Relaxed structures: ZnSe/AlAs on Ge(110)

Each layer is strained to the substrate's lattice, and an alloy is one quasirandom cell.

A superlattice of the two layers (Al8As8Se8Zn8), relaxed in r2SCAN:
32
Lattice="3.9952 0 0 0 5.65 0 0 0 32.0225" pbc="T T T"
Zn 0 0.014 0.91
Se 1.997 4.188 0.99
Se 0 1.327 2.991
Zn 1.997 2.737 2.987
Se 1.997 4.16 4.978
Zn 0 5.575 4.992
Se 0 1.337 6.991
Zn 1.997 2.752 6.982
Se 1.998 4.163 8.981
Zn 0 5.577 8.992
Se 0 1.336 10.993
Zn 1.998 2.75 10.979
Se 1.998 4.153 12.978
Zn 0 5.562 12.983
Se 0 1.364 14.978
Zn 1.998 2.839 15.057
Al 0 0.018 17.02
As 1.998 4.288 16.977
As 0 1.488 18.973
Al 1.998 2.906 18.985
Al 0 0.073 20.98
As 1.998 4.307 20.994
As 0 1.483 22.985
Al 1.998 2.898 22.996
Al 0 0.073 24.989
As 1.998 4.307 25
As 0 1.482 26.992
Al 1.998 2.898 27.006
Al 0 0.08 29.001
As 1.998 4.312 29.014
As 0 1.461 31.011
Al 1.997 2.842 30.969
